Relaxed structures from a DFT study of a free-standing 1.89 nm thick (111) film of Al3Sc (Pm-3m); 8 atomic layers, with 3.5 H atoms/nm² adsorbed in an ordered layer on the top face

They can include metastable forms, forms that only their symmetry keeps from distorting, and reference structures, such as a clean host or a free molecule. Many lattices were held, and may come from another functional.

A film (24 Al, 1 H and 8 Sc atoms), relaxed in PBEsol:
33
Lattice="5.7793 0 0 2.8897 5.005 0 0 0 31.5" pbc="T T F"
Al 5.787 1.694 7.349
Al 4.359 4.168 7.348
Al 7.213 4.165 7.347
Sc 2.896 1.675 7.529
Al 4.361 2.524 9.802
Al 7.198 2.523 9.8
Al 5.778 4.982 9.801
Sc 5.778 0.005 9.882
Al 1.439 0.84 12.205
Al 4.328 0.84 12.204
Al 2.883 3.34 12.204
Sc 5.773 3.343 12.206
Sc 2.88 1.675 14.577
Al 5.77 1.675 14.564
Al 4.323 4.18 14.564
Al 7.216 4.18 14.564
Al 2.879 0.011 16.93
Sc 5.769 0.011 16.919
Al 4.321 2.512 16.931
Al 7.215 2.512 16.931
Al 1.419 0.838 19.293
Al 4.342 0.838 19.293
Sc 5.769 3.35 19.292
Al 2.88 3.371 19.294
Sc 2.883 1.683 21.583
Al 5.772 1.706 21.728
Al 4.35 4.173 21.729
Al 7.196 4.172 21.729
H 2.886 1.673 23.443
Sc 5.775 0.016 24.049
Al 4.347 2.53 24.215
Al 7.205 2.529 24.219
Al 5.775 4.997 24.228

A film (24 Al, 1 H and 8 Sc atoms), relaxed in PBEsol:
33
Lattice="5.7793 0 0 2.8897 5.005 0 0 0 31.5" pbc="T T F"
Al 5.792 1.738 7.384
Al 4.367 4.211 7.389
Al 7.217 4.212 7.389
Sc 2.903 1.718 7.568
Al 2.901 0.023 9.839
Al 4.371 2.57 9.837
Al 7.211 2.57 9.838
Sc 5.791 0.052 9.923
Al 1.456 0.89 12.238
Al 4.341 0.89 12.238
Al 2.898 3.391 12.238
Sc 5.788 3.392 12.244
Sc 2.892 1.726 14.602
Al 5.783 1.726 14.602
Al 4.335 4.231 14.599
Al 7.23 4.231 14.599
Al 2.885 0.061 16.953
Sc 5.774 0.06 16.96
Al 4.326 2.564 16.96
Al 7.223 2.564 16.96
Al 1.434 0.905 19.308
Al 4.315 0.905 19.308
Al 2.875 3.41 19.319
Sc 5.765 3.407 19.326
Sc 2.867 1.751 21.628
Al 5.757 1.719 21.664
Al 4.34 4.233 21.737
Al 7.17 4.232 21.737
Sc 5.752 0.07 24.02
Al 4.366 2.589 24.117
Al 7.134 2.591 24.121
Al 2.86 0.129 24.152
H 2.864 3.297 25.011

A film (24 Al, 1 H and 8 Sc atoms), relaxed in PBEsol:
33
Lattice="5.7793 0 0 2.8897 5.005 0 0 0 31.5" pbc="T T F"
Al 5.777 1.698 7.367
Al 4.353 4.166 7.369
Al 7.203 4.167 7.369
Sc 2.888 1.675 7.546
Al 4.358 2.524 9.818
Al 7.197 2.524 9.818
Al 5.777 4.983 9.818
Sc 5.777 0.007 9.904
Al 1.445 0.845 12.223
Al 4.327 0.845 12.224
Al 2.886 3.341 12.224
Sc 5.776 3.345 12.23
Sc 2.885 1.678 14.594
Al 5.774 1.674 14.592
Al 4.327 4.181 14.592
Al 7.221 4.181 14.593
Sc 5.773 0.009 16.947
Al 2.883 0.011 16.959
Al 4.327 2.512 16.959
Al 7.219 2.511 16.959
Al 1.432 0.842 19.319
Al 4.332 0.842 19.319
Sc 5.773 3.347 19.332
Al 2.883 3.352 19.319
Sc 2.882 1.68 21.644
Al 5.772 1.712 21.734
Al 4.354 4.167 21.734
Al 7.19 4.168 21.734
H 5.772 3.348 23.075
Sc 5.772 0.013 24.033
Al 4.365 2.538 24.135
Al 7.179 2.538 24.135
Al 5.772 4.974 24.134

A film (24 Al, 1 H and 8 Sc atoms), relaxed in r2SCAN:
33
Lattice="5.7793 0 0 2.8897 5.0051 0 0 0 31.5" pbc="T T F"
Al 5.778 1.739 7.383
Al 4.359 4.198 7.383
Al 7.2 4.199 7.378
Sc 2.89 1.71 7.536
Al 2.891 0.014 9.822
Al 4.362 2.56 9.822
Al 7.201 2.56 9.822
Sc 5.781 0.043 9.893
Al 1.451 0.879 12.225
Al 4.335 0.88 12.225
Al 2.894 3.377 12.225
Sc 5.783 3.381 12.231
Sc 2.895 1.713 14.595
Al 5.784 1.71 14.593
Al 4.337 4.217 14.593
Al 7.229 4.215 14.595
Al 2.894 0.049 16.96
Sc 5.787 0.046 16.959
Al 4.341 2.548 16.953
Al 7.232 2.545 16.96
Al 1.445 0.876 19.324
Al 4.332 0.881 19.312
Al 2.892 3.374 19.312
Sc 5.781 3.38 19.339
Sc 2.885 1.707 21.642
Al 7.244 4.224 21.681
Al 5.776 1.744 21.757
Al 4.362 4.193 21.757
Sc 5.776 0.04 24.054
Al 7.175 2.59 24.137
Al 5.794 4.981 24.137
Al 4.292 2.52 24.156
H 1.553 0.939 25.009

A film (24 Al, 1 H and 8 Sc atoms), relaxed in PBEsol:
33
Lattice="5.7793 0 0 2.8897 5.0051 0 0 0 31.5" pbc="T T F"
Al 5.783 1.698 7.351
Al 4.357 4.169 7.353
Al 7.209 4.169 7.351
Sc 2.893 1.677 7.536
Al 4.359 2.525 9.805
Al 7.199 2.528 9.803
Al 5.781 4.988 9.805
Sc 5.78 0.01 9.885
Al 1.442 0.844 12.203
Al 4.33 0.847 12.202
Al 2.888 3.35 12.203
Sc 5.777 3.349 12.205
Sc 2.883 1.683 14.57
Al 5.773 1.683 14.56
Al 4.324 4.188 14.559
Al 7.217 4.185 14.56
Al 2.878 0.021 16.918
Sc 5.768 0.017 16.92
Al 4.319 2.518 16.918
Al 7.217 2.517 16.923
Al 1.424 0.853 19.282
Al 4.308 0.86 19.276
Al 2.872 3.361 19.282
Sc 5.759 3.359 19.264
Sc 2.853 1.7 21.63
Al 5.758 1.699 21.639
Al 7.196 4.19 21.639
Al 4.36 4.166 21.661
Sc 2.912 5.003 23.934
Al 2.937 0.043 24.102
Al 4.33 2.456 24.102
Al 7.159 2.551 24.072
H 4.435 4.123 24.958

A film (24 Al, 1 H and 8 Sc atoms), relaxed in r2SCAN:
33
Lattice="5.7793 0 0 2.8897 5.0051 0 0 0 31.5" pbc="T T F"
Al 5.777 1.709 7.341
Al 4.358 4.168 7.342
Al 7.197 4.168 7.341
Sc 2.887 1.68 7.501
Al 4.357 2.53 9.785
Al 7.195 2.53 9.784
Al 5.776 4.988 9.785
Sc 5.776 0.012 9.85
Al 1.442 0.849 12.186
Al 4.327 0.849 12.186
Al 2.884 3.348 12.186
Sc 5.774 3.35 12.189
Al 4.323 4.188 14.549
Sc 2.881 1.684 14.563
Al 5.771 1.681 14.551
Al 7.218 4.187 14.551
Al 2.877 0.019 16.918
Sc 5.768 0.017 16.919
Al 4.321 2.519 16.918
Al 7.218 2.517 16.924
Al 1.427 0.854 19.292
Al 4.308 0.86 19.287
Al 2.873 3.358 19.292
Sc 5.761 3.358 19.279
Sc 2.855 1.699 21.656
Al 5.759 1.703 21.662
Al 4.362 4.165 21.679
Al 7.194 4.187 21.662
Sc 2.914 5.002 23.972
Al 2.942 0.034 24.128
Al 4.34 2.456 24.128
Al 7.161 2.549 24.101
H 4.457 4.111 24.966
